Relaxed structures from a DFT study of the intrinsic stacking fault on (111) in a random zinc-blende ZnSe0.5Te0.5 alloy

They can include metastable forms and reference structures, such as a clean host or a free molecule. Learned potentials proposed many of the starting structures, and made any amorphous part.

The alloy (36 Se, 36 Te and 72 Zn atoms), relaxed in r2SCAN:
144
Lattice="12.5003 -7.217 0 0 14.4341 0 2.0834 1.2028 20.441" pbc="T T T"
Zn 4.325 4.894 0.337
Zn 4 12.098 0.349
Zn 10.532 1.218 0.439
Zn 6.174 1.267 0.357
Zn 8.396 4.659 0.378
Zn 12.52 4.674 0.353
Zn 6.094 8.327 0.353
Zn 2.078 8.394 0.359
Zn 12.517 -2.242 0.491
Zn 2.206 1.183 0.516
Zn 10.396 8.408 0.531
Zn 8.251 -2.397 0.555
Se 12.454 -2.364 2.947
Se 10.468 1.147 2.925
Se 1.999 8.378 2.853
Se 8.372 -2.415 3.009
Se 2.075 1.242 3.002
Te 6.278 1.183 2.999
Te 4.149 4.825 2.96
Te 8.389 4.798 3.022
Te 12.512 4.814 2.98
Te 6.237 8.406 2.966
Se 10.434 8.478 2.996
Te 4.126 12.048 2.974
Zn 12.5 -4.756 3.676
Zn 10.41 -1.196 3.721
Zn 1.965 6.065 3.717
Zn 3.996 9.532 3.737
Zn 12.488 2.3 3.761
Zn 8.412 9.678 3.791
Zn 6.354 -1.302 3.884
Zn 8.501 2.326 3.895
Zn 4.092 2.372 3.903
Zn 10.453 6.164 3.911
Zn 2.069 13.368 3.923
Zn 6.245 5.991 3.997
Te 12.518 -4.857 6.315
Se 6.243 -1.18 6.362
Te 10.33 -1.148 6.367
Se 4.232 2.402 6.378
Se 8.346 2.424 6.372
Te 12.453 2.465 6.401
Te 2.129 5.991 6.355
Se 10.431 6.019 6.401
Te 4.157 9.609 6.357
Te 8.301 9.587 6.438
Se 2.09 13.272 6.397
Se 6.279 5.939 6.465
Zn 2.222 1.183 7.137
Zn 6.292 1.204 7.063
Zn 8.378 4.8 7.138
Zn 4.17 12.126 7.129
Zn 12.467 -2.399 7.233
Zn 8.207 -2.361 7.339
Zn 4.266 4.736 7.293
Zn 12.508 4.953 7.285
Zn 6.205 8.262 7.339
Zn 10.426 8.31 7.311
Zn 2.05 8.424 7.312
Zn 10.313 1.289 7.358
Te 2.073 1.187 9.748
Te 6.304 1.189 9.698
Se 8.371 -2.428 9.815
Te 12.458 -2.376 9.85
Se 10.444 1.221 9.836
Se 12.445 4.826 9.8
Se 4.197 4.859 9.806
Te 8.352 4.861 9.78
Se 6.249 8.376 9.829
Se 10.36 8.382 9.783
Te 4.205 11.971 9.767
Te 2.081 8.421 9.916
Zn 8.308 9.594 10.53
Zn 12.361 -4.881 10.56
Zn 6.36 -1.266 10.629
Zn 8.439 2.381 10.603
Zn 4.201 2.511 10.57
Zn 2.011 13.133 10.604
Zn 10.317 -1.11 10.711
Zn 12.419 2.484 10.714
Zn 6.19 6.056 10.717
Zn 10.488 6.083 10.694
Zn 2.168 5.941 10.759
Zn 4.284 9.549 10.776
Te 12.456 -4.805 13.165
Te 6.308 -1.262 13.248
Se 10.445 -1.104 13.203
Te 8.414 2.428 13.21
Se 12.53 2.391 13.207
Te 4.186 2.482 13.176
Se 10.388 6.007 13.178
Se 2.105 6.097 13.233
Se 6.216 6.079 13.212
Te 8.28 9.582 13.166
Te 2.047 13.127 13.218
Se 4.145 9.538 13.27
Zn 10.366 -3.452 13.946
Zn 4.167 0.008 14.046
Zn 12.518 0.028 14.018
Zn 10.576 3.681 13.993
Zn 2.053 3.76 13.979
Zn 6.305 3.759 14.018
Zn 12.386 7.151 14.039
Zn 8.326 7.105 14.072
Zn 4.169 7.206 14.104
Zn 2.092 10.654 14.117
Zn 8.434 -0.019 14.174
Zn 6.115 10.71 14.163
Se 12.536 0.045 16.531
Te 10.337 -3.55 16.555
Se 8.345 -0.012 16.636
Te 10.474 3.6 16.614
Te 2.061 3.708 16.586
Te 6.296 3.67 16.638
Te 12.484 7.144 16.643
Se 8.26 7.221 16.576
Se 4.157 7.287 16.595
Se 2.124 10.708 16.627
Se 6.185 10.756 16.632
Te 4.212 -0.075 16.666
Zn 8.164 -2.364 17.373
Zn 12.439 -2.247 17.438
Zn 10.445 1.075 17.372
Zn 4.174 4.975 17.442
Zn 6.227 8.407 17.428
Zn 10.29 8.381 17.373
Zn 2.092 1.25 17.463
Zn 6.352 1.19 17.533
Zn 8.397 4.942 17.534
Zn 2.08 8.385 17.464
Zn 4.143 11.848 17.499
Zn 12.66 4.673 17.56
Se 6.184 8.407 19.921
Se 6.259 1.225 20.015
Te 10.434 1.226 20.001
Se 12.563 4.732 20.03
Se 8.382 4.829 20
Te 10.376 8.354 19.992
Se 2.111 8.46 19.973
Se 4.139 11.948 19.981
Te 8.223 12.032 19.994
Te 12.49 -2.347 20.066
Te 2.125 1.179 20.075
Te 4.211 4.87 20.057

The alloy (36 Se, 36 Te and 72 Zn atoms), relaxed in r2SCAN:
144
Lattice="12.5003 -7.217 0 0 14.4341 0 -2.0834 1.2028 20.44" pbc="T T T"
Zn 6.174 1.266 0.349
Zn 10.522 1.221 0.447
Zn 8.392 4.652 0.36
Zn 4.316 4.892 0.363
Zn 6.078 8.326 0.36
Zn 2.086 8.393 0.358
Zn 0.02 11.895 0.357
Zn 4.005 12.09 0.352
Zn 2.205 1.182 0.514
Zn 0.02 4.976 0.472
Zn 10.402 8.407 0.531
Zn 8.244 -2.387 0.56
Se 10.451 1.148 2.933
Se -0.037 4.855 2.925
Se 2.022 8.375 2.85
Se 10.448 -5.957 2.994
Se 8.359 -2.395 3.014
Se 2.081 1.245 3
Te 6.282 1.181 2.991
Te 4.141 4.825 2.993
Te 8.387 4.78 2.999
Te 6.209 8.407 2.973
Te 0.021 12.031 2.983
Te 4.137 12.038 2.981
Zn 8.403 -4.756 3.732
Zn 10.427 -1.208 3.707
Zn 0.015 2.479 3.675
Zn 1.947 6.075 3.742
Zn 0.001 9.494 3.722
Zn 3.985 9.544 3.809
Zn 6.335 -1.282 3.913
Zn 2.093 -1.064 3.912
Zn 8.475 2.33 3.924
Zn 4.108 2.354 3.909
Zn 10.436 6.146 3.888
Zn 6.27 5.986 3.988
Te 10.366 -1.175 6.348
Te 0.044 2.403 6.317
Te -0.022 9.646 6.345
Se 2.129 -1.151 6.382
Se 6.202 -1.137 6.404
Se 4.259 2.371 6.382
Se 8.299 2.433 6.417
Te 2.097 6.008 6.385
Se 10.397 5.977 6.373
Te 8.288 9.59 6.356
Se 6.314 5.934 6.453
Te 4.123 9.632 6.451
Zn 2.226 1.189 7.136
Zn 0.033 12.158 7.12
Zn 8.189 -2.35 7.214
Zn 6.289 1.21 7.243
Zn 10.304 1.288 7.248
Zn 4.269 4.726 7.164
Zn 10.433 8.303 7.153
Zn 4.174 -2.285 7.278
Zn 8.361 4.782 7.269
Zn 6.22 8.261 7.296
Zn -0.03 4.827 7.382
Zn 2.018 8.415 7.439
Te 2.149 1.195 9.748
Se 4.23 -2.408 9.777
Te 8.28 -2.375 9.835
Se 6.304 1.21 9.762
Se 8.282 4.79 9.788
Te 4.178 4.851 9.799
Se 6.181 8.371 9.774
Te 10.389 8.383 9.762
Te 0.048 11.98 9.76
Te 10.412 1.218 9.87
Se 0.004 4.872 9.864
Se 2.081 8.403 9.896
Zn 4.159 9.622 10.535
Zn 8.18 9.551 10.549
Zn 2.214 -1.275 10.624
Zn 4.315 2.366 10.594
Zn 0.016 2.503 10.576
Zn 10.339 5.893 10.605
Zn 6.157 -1.096 10.704
Zn 8.254 2.462 10.711
Zn 2.019 6.062 10.734
Zn 6.326 6.068 10.682
Zn 10.472 -1.248 10.762
Zn 0.095 9.566 10.788
Se 6.278 -1.098 13.198
Se 10.428 -1.11 13.234
Te 4.263 2.422 13.203
Se 8.36 2.387 13.204
Te 0.014 2.479 13.181
Te 10.376 5.904 13.219
Se 6.228 6.007 13.171
Se 2.052 6.079 13.225
Te 4.119 9.591 13.171
Te 8.286 9.635 13.157
Te 2.145 13.165 13.244
Se -0.032 9.541 13.276
Zn 6.204 -3.443 13.949
Zn 10.383 -3.451 13.975
Zn 0.002 0 14.04
Zn 8.346 0.031 14.026
Zn 2.146 3.749 14.006
Zn 6.414 3.685 13.995
Zn 8.22 7.158 14.036
Zn 10.417 3.435 14.123
Zn 4.167 7.109 14.068
Zn -0.002 7.207 14.105
Zn 4.267 -0.021 14.175
Zn 1.947 10.708 14.165
Se 8.371 0.046 16.536
Te 6.176 -3.548 16.557
Te 10.396 -3.505 16.584
Se 4.18 -0.014 16.636
Se 10.459 3.491 16.63
Te 6.311 3.604 16.615
Te 2.135 3.663 16.629
Te 8.318 7.147 16.642
Se 4.099 7.223 16.574
Se -0.01 7.287 16.596
Se 2.021 10.753 16.634
Te 0.049 14.355 16.661
Zn 8.274 -2.246 17.445
Zn 6.279 1.078 17.366
Zn 0.016 4.972 17.435
Zn 2.063 8.403 17.425
Zn 6.125 8.385 17.381
Zn 4 12.068 17.371
Zn 10.429 -5.966 17.456
Zn 2.186 1.187 17.533
Zn 10.415 1.17 17.469
Zn 4.227 4.944 17.531
Zn -0.021 11.848 17.501
Zn 8.497 4.675 17.56
Se 2.014 8.398 19.918
Se 2.091 1.22 20.017
Te 6.265 1.229 19.993
Se 10.442 1.251 19.978
Se 8.398 4.732 20.028
Se 4.203 4.83 19.998
Te 6.203 8.358 20.002
Se -0.027 11.948 19.983
Te 4.058 12.029 19.992
Te 8.317 -2.345 20.072
Te -2.04 1.179 20.067
Te 0.047 4.867 20.051

The alloy (36 Se, 36 Te and 72 Zn atoms), relaxed in r2SCAN:
144
Lattice="12.5003 -7.217 0 0 14.4341 0 0 -2.4057 20.4396" pbc="T T T"
Zn 4.328 4.889 0.35
Zn 4.001 -2.338 0.354
Zn 10.523 1.214 0.437
Zn 6.17 1.268 0.368
Zn 8.391 4.652 0.372
Zn 6.092 8.318 0.355
Zn 2.08 8.391 0.355
Zn 0.023 11.891 0.365
Zn 10.404 -6.025 0.533
Zn 8.248 -2.392 0.549
Zn 2.21 1.184 0.5
Zn 0.012 4.973 0.489
Se 2.006 8.372 2.844
Se 12.452 -2.367 2.947
Se 10.451 1.141 2.921
Se 10.445 -5.949 2.997
Te 4.131 -2.381 2.98
Se 8.371 -2.4 3.002
Te 6.27 1.191 3.013
Se 2.083 1.253 2.984
Te 4.159 4.817 2.978
Te 8.377 4.788 3.015
Te 6.235 8.393 2.967
Te 0.021 12.035 2.993
Zn 10.413 -1.199 3.732
Zn 12.483 2.279 3.731
Zn 0.022 2.461 3.679
Zn 1.968 6.056 3.706
Zn 4 9.534 3.737
Zn 8.407 -4.746 3.752
Zn 6.359 -1.29 3.896
Zn 2.084 -1.035 3.921
Zn 8.494 2.328 3.913
Zn 4.08 2.365 3.937
Zn 10.431 6.158 3.887
Zn 6.253 5.984 4.032
Te 0.056 2.357 6.325
Te 2.128 5.965 6.339
Te 8.298 -4.824 6.387
Se 6.258 -1.157 6.376
Te 10.342 -1.16 6.384
Se 2.112 -1.092 6.395
Se 4.206 2.378 6.421
Se 8.329 2.424 6.398
Te 12.436 2.429 6.358
Se 10.385 6.012 6.369
Te 4.16 9.618 6.356
Se 6.281 5.927 6.509
Zn 4.172 -2.285 7.101
Zn 6.277 1.219 7.119
Zn 0.021 12.175 7.093
Zn 10.427 -6.106 7.207
Zn 8.369 4.776 7.226
Zn 8.211 -2.367 7.345
Zn 12.474 -2.415 7.261
Zn 2.209 1.214 7.323
Zn 4.25 4.706 7.303
Zn 6.236 8.28 7.322
Zn 2.047 8.401 7.263
Zn 10.287 1.279 7.373
Te 4.213 -2.403 9.726
Se 8.288 4.782 9.726
Te 12.478 4.816 9.719
Te 10.395 -5.996 9.83
Se 8.354 -2.398 9.827
Se 2.123 1.269 9.823
Te 6.261 1.257 9.768
Se 4.187 4.777 9.805
Se 6.308 8.366 9.806
Te 12.499 -2.403 9.88
Se 10.334 1.202 9.856
Te 2.112 8.347 9.862
Zn 6.245 5.969 10.533
Zn 6.361 -1.22 10.605
Zn 2.102 -1.085 10.576
Zn 12.404 2.329 10.606
Zn 10.272 5.944 10.563
Zn 4.303 9.554 10.612
Zn 8.248 -4.735 10.692
Zn 10.333 -1.15 10.723
Zn 4.117 2.464 10.718
Zn 8.382 2.494 10.69
Zn 0.086 2.345 10.754
Zn 2.205 5.909 10.789
Se 8.366 -4.717 13.191
Te 6.335 -1.178 13.211
Se 10.447 -1.225 13.211
Te 2.095 -1.125 13.179
Te 12.456 2.312 13.222
Se 8.297 2.407 13.176
Se 0.019 2.49 13.229
Se 4.134 2.475 13.214
Te 6.2 5.967 13.167
Te 10.366 6.02 13.166
Te 4.234 9.563 13.239
Se 2.061 5.917 13.278
Zn 8.279 7.375 13.947
Zn 12.464 -7.063 13.978
Zn 10.434 -3.586 14.021
Zn 8.496 0.079 13.988
Zn 4.22 0.151 14.011
Zn 10.294 3.546 14.046
Zn 2.09 10.831 14.039
Zn 6.24 3.497 14.084
Zn 2.083 3.59 14.112
Zn 0.009 7.048 14.111
Zn 6.358 -3.629 14.168
Zn 4.034 7.1 14.157
Se 10.452 -3.562 16.532
Te 12.479 -7.114 16.586
Se 6.265 -3.621 16.631
Te 8.395 -0.002 16.61
Te 4.213 0.063 16.633
Te 10.4 3.538 16.648
Se 6.179 3.615 16.583
Se 2.073 3.679 16.6
Se 0.043 7.103 16.624
Se 4.103 7.148 16.629
Te 8.254 7.278 16.556
Te 2.133 10.752 16.661
Zn 10.355 -5.854 17.438
Zn 8.361 -2.528 17.366
Zn 2.093 1.368 17.444
Zn 4.144 4.8 17.429
Zn 8.208 4.777 17.38
Zn 6.08 8.462 17.374
Zn 4.273 -2.417 17.528
Zn 12.496 -2.437 17.464
Zn 6.313 1.333 17.531
Zn 2.061 8.242 17.498
Zn 0.012 12.077 17.459
Zn 10.58 1.067 17.563
Se 4.1 4.791 19.921
Se 4.18 -2.387 20.011
Te 8.342 -2.38 19.995
Se 10.482 1.122 20.034
Se 6.294 1.216 19.997
Te 8.296 4.744 19.998
Se 0.023 4.851 19.973
Se 2.056 8.339 19.981
Te 6.138 8.417 19.996
Te 10.403 -5.957 20.065
Te 2.128 1.265 20.058
Te 0.045 12.001 20.07

The alloy (36 Se, 36 Te and 72 Zn atoms), relaxed in r2SCAN:
144
Lattice="12.5003 -7.217 0 0 14.4341 0 -2.0834 1.2028 20.4398" pbc="T T T"
Zn 4.322 4.89 0.345
Zn 6.089 8.326 0.345
Zn 0.014 11.895 0.348
Zn 10.525 1.22 0.424
Zn 6.171 1.261 0.374
Zn 8.392 4.648 0.388
Zn 2.087 8.395 0.375
Zn 4.012 12.091 0.361
Zn 2.21 1.184 0.483
Zn 0.025 4.979 0.494
Zn 8.248 -2.396 0.553
Zn 10.404 8.402 0.557
Se 10.448 1.154 2.907
Se -0.032 4.862 2.949
Se 2.017 8.387 2.87
Se 10.45 -5.967 3.021
Te 4.146 -2.382 2.988
Se 8.37 -2.404 3.009
Se 2.079 1.244 2.966
Te 6.266 1.18 3.019
Te 4.148 4.823 2.972
Te 8.374 4.772 3.03
Te 6.231 8.413 2.957
Te -0.002 12.039 2.974
Zn 10.419 -1.188 3.695
Zn 0.028 2.47 3.663
Zn 1.975 6.074 3.737
Zn -0.023 9.512 3.716
Zn 8.415 -4.755 3.754
Zn 4.013 9.55 3.776
Zn 6.365 -1.291 3.922
Zn 2.072 -1.061 3.874
Zn 8.479 2.308 3.924
Zn 4.073 2.365 3.907
Zn 10.419 6.136 3.923
Zn 6.25 6.002 3.986
Se 2.094 -1.137 6.331
Te 10.358 -1.13 6.328
Te 0.073 2.371 6.296
Te -0.063 9.662 6.334
Se 6.26 -1.152 6.405
Se 4.204 2.377 6.374
Se 8.314 2.385 6.408
Te 2.138 6.007 6.377
Se 6.284 5.958 6.441
Se 10.372 5.975 6.412
Te 4.174 9.634 6.401
Te 8.307 9.587 6.38
Zn 4.172 0.002 7.098
Zn 6.262 3.572 7.109
Zn 2.049 10.97 7.145
Zn -0.026 14.312 7.126
Zn 10.451 -3.593 7.173
Zn 6.254 -3.456 7.307
Zn 8.229 0.072 7.331
Zn 2.217 3.542 7.289
Zn 10.283 3.627 7.275
Zn 8.327 7.095 7.273
Zn 0.012 7.232 7.294
Zn 4.297 7.161 7.343
Te 4.214 -0.022 9.732
Te -0.048 14.416 9.744
Se 6.252 -3.589 9.791
Te 10.394 -3.572 9.78
Se 8.315 0.011 9.84
Te 6.303 3.627 9.757
Se 10.355 3.579 9.789
Se 2.142 3.672 9.775
Se 4.224 7.194 9.827
Se 8.278 7.178 9.756
Te 2.054 10.791 9.769
Te 0.008 7.221 9.907
Zn 8.243 9.538 10.494
Zn 4.115 2.449 10.581
Zn 0.116 2.484 10.558
Zn 10.274 5.937 10.568
Zn 4.244 9.568 10.562
Zn 6.346 -1.241 10.712
Zn 8.404 2.341 10.713
Zn 2.213 5.999 10.724
Zn 6.257 6.091 10.681
Zn 2.091 13.22 10.665
Zn 10.305 -1.136 10.75
Zn -0.125 9.706 10.763
Te 8.292 9.627 13.118
Se 6.323 -1.139 13.209
Se 10.399 -1.095 13.229
Te 4.237 2.427 13.194
Se 8.397 2.354 13.212
Te 0.037 2.485 13.177
Te 10.373 5.912 13.197
Se 6.211 6.002 13.173
Se 2.091 6.065 13.225
Te 4.121 9.57 13.201
Se -0.073 9.571 13.261
Te 2.122 13.181 13.275
Zn 10.384 -3.451 13.942
Zn 6.424 3.663 13.95
Zn 6.215 -3.476 13.973
Zn 0 7.217 14.049
Zn 8.214 7.155 14.016
Zn -0.019 0.019 14.069
Zn 4.286 -0.033 14.135
Zn 8.351 0.02 14.084
Zn 2.15 3.752 14.055
Zn 4.175 7.097 14.117
Zn 1.932 10.707 14.146
Zn 10.406 3.454 14.159
Te 6.184 -3.558 16.576
Te 10.396 -3.503 16.559
Se 4.185 -0.018 16.608
Se 8.369 0.045 16.575
Te 6.31 3.595 16.584
Te 8.314 7.149 16.624
Se 4.1 7.218 16.608
Se -0.007 7.293 16.559
Se 2.014 10.752 16.623
Se 10.455 3.501 16.652
Te 2.13 3.665 16.662
Te 0.037 14.36 16.682
Zn 6.268 1.08 17.374
Zn 0.003 4.987 17.425
Zn 2.055 8.405 17.425
Zn 6.132 8.377 17.397
Zn 3.998 12.067 17.357
Zn 10.415 -5.956 17.454
Zn 8.283 -2.255 17.459
Zn 2.194 1.177 17.526
Zn 10.427 1.17 17.469
Zn 4.24 4.931 17.541
Zn -0.017 11.85 17.513
Zn 8.48 4.681 17.554
Se 2.013 8.402 19.919
Se 2.1 1.214 20.012
Te 6.259 1.227 19.999
Se 10.452 1.248 19.98
Se 8.39 4.735 20.021
Se 4.213 4.82 20.008
Te 0.043 4.875 20.041
Te 6.216 8.349 20.014
Se -0.024 11.949 19.996
Te 4.059 12.029 19.98
Te 8.329 -2.353 20.087
Te -2.046 1.181 20.063

The alloy (36 Se, 36 Te and 72 Zn atoms), relaxed in r2SCAN:
144
Lattice="12.5003 -7.217 0 0 14.4341 0 0 -2.4057 20.4415" pbc="T T T"
Zn 4.324 4.895 0.347
Zn 6.093 8.327 0.349
Zn 4.008 -2.339 0.361
Zn 10.522 1.218 0.425
Zn 6.17 1.261 0.373
Zn 8.395 4.649 0.383
Zn 2.084 8.392 0.374
Zn 0.012 11.897 0.351
Zn 10.411 -6.031 0.549
Zn 2.205 1.186 0.484
Zn 0.026 4.981 0.484
Zn 8.243 -2.392 0.556
Se 12.472 -2.357 2.941
Se 10.448 1.144 2.909
Se 2.017 8.376 2.869
Se 10.461 -5.966 3.015
Te 4.143 -2.382 2.988
Se 8.364 -2.403 3.01
Se 2.074 1.244 2.967
Te 6.26 1.175 3.018
Te 4.159 4.826 2.972
Te 8.381 4.773 3.027
Te 6.242 8.408 2.96
Te -0.001 12.037 2.977
Zn 8.429 -4.754 3.745
Zn 10.42 -1.202 3.695
Zn 12.479 2.291 3.714
Zn 0.03 2.477 3.672
Zn 1.98 6.06 3.737
Zn 4.016 9.545 3.757
Zn 6.359 -1.293 3.936
Zn 2.071 -1.059 3.878
Zn 8.476 2.306 3.911
Zn 4.066 2.368 3.898
Zn 10.423 6.141 3.927
Zn 6.262 6 3.998
Te 10.357 -1.16 6.328
Se 2.091 -1.123 6.335
Te 0.075 2.388 6.312
Te 12.439 2.442 6.331
Te 8.329 -4.842 6.37
Se 6.253 -1.156 6.422
Se 4.183 2.386 6.365
Se 8.303 2.387 6.39
Te 2.144 5.977 6.378
Se 10.375 5.993 6.415
Te 4.182 9.629 6.378
Se 6.292 5.956 6.456
Zn 12.476 -7.315 7.139
Zn 4.166 0.026 7.107
Zn 6.241 3.557 7.101
Zn 2.065 10.976 7.115
Zn 10.455 -3.61 7.238
Zn 10.271 3.637 7.241
Zn 6.273 -3.481 7.288
Zn 8.245 0.074 7.309
Zn 8.329 7.121 7.283
Zn 0.015 7.21 7.256
Zn 4.286 7.162 7.324
Zn 2.213 3.525 7.357
Te 4.218 0.028 9.74
Te 6.253 3.606 9.748
Se 10.321 3.6 9.743
Te 2.091 10.805 9.732
Te 12.45 -7.191 9.76
Se 6.286 -3.641 9.775
Se 8.351 0.012 9.806
Se 4.191 7.192 9.802
Se 8.27 7.232 9.77
Te 10.398 -3.603 9.861
Se 2.135 3.635 9.867
Te 0.013 7.188 9.86
Zn 10.263 5.962 10.524
Zn 6.359 -1.278 10.558
Zn 2.093 -1.198 10.617
Zn 12.373 2.487 10.58
Zn 6.245 6.088 10.577
Zn 4.267 9.557 10.555
Zn 8.254 -4.874 10.681
Zn 8.368 2.349 10.672
Zn 0.107 2.495 10.742
Zn 2.201 5.979 10.739
Zn 10.325 -1.15 10.762
Zn 4.116 2.462 10.766
Te 10.367 6.032 13.138
Se 8.369 -4.753 13.192
Te 6.341 -1.203 13.178
Se 10.449 -1.229 13.248
Te 2.099 -1.131 13.217
Te 12.455 2.341 13.208
Se 8.299 2.372 13.169
Se 0.026 2.522 13.225
Se 2.057 5.938 13.245
Te 6.197 5.976 13.211
Te 4.212 9.556 13.2
Se 4.142 2.467 13.251
Zn 12.462 -7.043 13.963
Zn 10.427 -3.594 14.035
Zn 4.24 0.132 14.022
Zn 8.486 0.058 14.006
Zn 10.284 3.553 14.026
Zn 8.287 7.36 13.985
Zn 6.349 -3.657 14.138
Zn 6.255 3.489 14.089
Zn 2.09 3.615 14.109
Zn 0.011 7.07 14.102
Zn 2.089 10.829 14.067
Zn 4.023 7.11 14.162
Se 10.45 -3.569 16.545
Te 12.476 -7.107 16.575
Se 6.26 -3.63 16.608
Te 8.385 -0.013 16.621
Te 4.221 0.054 16.641
Te 10.394 3.538 16.63
Se 6.184 3.61 16.593
Se 2.075 3.687 16.596
Se 0.046 7.108 16.619
Se 4.097 7.151 16.632
Te 8.265 7.27 16.585
Te 2.134 10.741 16.679
Zn 8.352 -2.541 17.366
Zn 2.096 1.369 17.427
Zn 4.148 4.802 17.429
Zn 8.211 4.768 17.398
Zn 6.079 8.46 17.366
Zn 0.006 12.08 17.441
Zn 10.362 -5.856 17.464
Zn 4.278 -2.427 17.53
Zn 12.497 -2.432 17.462
Zn 10.576 1.067 17.548
Zn 6.313 1.332 17.549
Zn 2.059 8.236 17.519
Se 4.101 4.798 19.923
Se 4.181 -2.39 20.013
Te 8.34 -2.384 19.995
Se 10.477 1.124 20.019
Se 6.295 1.215 20.013
Te 2.132 1.268 20.043
Te 8.301 4.742 20.015
Se 0.029 4.86 19.974
Se 2.056 8.34 20
Te 6.14 8.422 19.988
Te 10.409 -5.956 20.09
Te 0.041 12.005 20.054

The alloy (36 Se, 36 Te and 72 Zn atoms), relaxed in r2SCAN:
144
Lattice="12.5003 -7.217 0 0 14.4341 0 2.0834 1.2028 20.4402" pbc="T T T"
Zn 12.509 4.677 0.349
Zn 6.089 8.327 0.344
Zn 10.524 1.222 0.423
Zn 6.176 1.26 0.378
Zn 8.391 4.648 0.379
Zn 4.324 4.896 0.356
Zn 2.082 8.394 0.374
Zn 4.007 12.091 0.358
Zn 12.527 -2.242 0.487
Zn 2.202 1.182 0.488
Zn 10.405 8.403 0.548
Zn 8.245 -2.398 0.557
Se 12.48 -2.358 2.945
Se 10.453 1.155 2.907
Se 2.015 8.385 2.869
Se 8.373 -2.407 3.011
Se 2.076 1.239 2.971
Te 6.273 1.177 3.022
Te 4.156 4.828 2.981
Te 8.374 4.777 3.024
Te 12.496 4.822 2.975
Te 6.235 8.417 2.954
Se 10.454 8.47 3.014
Te 4.141 12.051 2.986
Zn 12.529 -4.747 3.673
Zn 10.43 -1.193 3.681
Zn 12.48 2.298 3.723
Zn 1.982 6.076 3.745
Zn 4.012 9.547 3.766
Zn 8.421 9.676 3.756
Zn 6.362 -1.299 3.919
Zn 8.485 2.315 3.924
Zn 4.074 2.363 3.895
Zn 10.417 6.142 3.917
Zn 2.068 13.368 3.882
Zn 6.257 6.013 3.993
Te 12.565 -4.849 6.308
Te 10.37 -1.143 6.309
Te 12.442 2.451 6.345
Se 2.082 13.289 6.34
Se 6.248 -1.17 6.4
Se 4.197 2.378 6.358
Se 8.319 2.399 6.406
Te 2.148 6.014 6.388
Se 6.284 5.977 6.45
Se 10.367 5.985 6.405
Te 4.17 9.623 6.391
Te 8.309 9.577 6.384
Zn 4.161 0.005 7.082
Zn 6.25 3.585 7.082
Zn 12.462 7.089 7.143
Zn 10.44 -3.595 7.191
Zn 2.066 10.96 7.163
Zn 12.51 0.014 7.287
Zn 8.235 0.062 7.27
Zn 2.212 3.544 7.282
Zn 10.296 3.65 7.281
Zn 8.334 7.093 7.302
Zn 6.247 10.95 7.3
Zn 4.302 7.175 7.381
Te 4.21 -0.014 9.71
Te 6.279 3.654 9.72
Te 10.366 -3.58 9.801
Se 8.328 -0.013 9.759
Se 10.381 3.624 9.793
Se 2.131 3.679 9.766
Se 8.291 7.17 9.796
Te 12.438 7.188 9.765
Te 2.096 10.776 9.793
Se 6.24 10.787 9.789
Te 12.5 0.005 9.898
Se 4.237 7.217 9.879
Zn 12.606 -4.731 10.544
Zn 8.397 2.332 10.542
Zn 6.358 -1.286 10.582
Zn 4.112 2.458 10.564
Zn 8.228 9.521 10.559
Zn 2.095 13.217 10.649
Zn 12.399 2.492 10.743
Zn 2.213 6.01 10.709
Zn 10.269 5.96 10.69
Zn 6.269 6.095 10.722
Zn 4.252 9.57 10.716
Zn 10.3 -1.134 10.752
Te 12.497 -4.768 13.155
Te 6.302 -1.276 13.217
Se 10.445 -1.114 13.238
Te 8.416 2.405 13.167
Se 12.533 2.394 13.235
Te 4.173 2.476 13.178
Se 10.347 5.985 13.181
Se 2.112 6.115 13.203
Se 6.234 6.077 13.221
Se 4.132 9.542 13.229
Te 8.265 9.555 13.2
Te 2.064 13.151 13.254
Zn 10.367 -3.471 13.943
Zn 12.524 0.027 14.031
Zn 6.313 3.742 13.993
Zn 10.56 3.665 14.001
Zn 2.075 3.793 14.006
Zn 12.367 7.164 13.991
Zn 4.189 0.016 14.079
Zn 8.318 7.09 14.126
Zn 4.176 7.215 14.081
Zn 2.098 10.663 14.12
Zn 8.42 -0.03 14.166
Zn 6.1 10.702 14.157
Se 12.542 0.042 16.542
Te 10.345 -3.559 16.557
Se 8.341 -0.015 16.627
Te 10.467 3.594 16.617
Te 2.071 3.723 16.602
Te 6.301 3.663 16.621
Te 12.474 7.149 16.608
Se 8.262 7.217 16.614
Se 4.16 7.294 16.578
Se 2.129 10.711 16.63
Se 6.179 10.757 16.628
Te 4.223 -0.075 16.688
Zn 8.165 -2.368 17.359
Zn 10.443 1.068 17.368
Zn 2.084 1.249 17.442
Zn 4.193 4.986 17.435
Zn 6.222 8.41 17.432
Zn 10.297 8.38 17.394
Zn 12.438 -2.249 17.453
Zn 6.362 1.193 17.543
Zn 12.657 4.681 17.54
Zn 8.391 4.931 17.548
Zn 2.086 8.387 17.467
Zn 4.144 11.847 17.514
Se 6.178 8.405 19.924
Se 6.265 1.22 20.022
Te 10.427 1.222 19.997
Se 12.557 4.734 20.012
Se 8.373 4.82 20.013
Te 4.219 4.874 20.049
Te 10.381 8.35 20.01
Se 2.114 8.463 19.977
Se 4.137 11.948 19.996
Te 8.224 12.029 19.981
Te 12.491 -2.35 20.083
Te 2.119 1.177 20.055
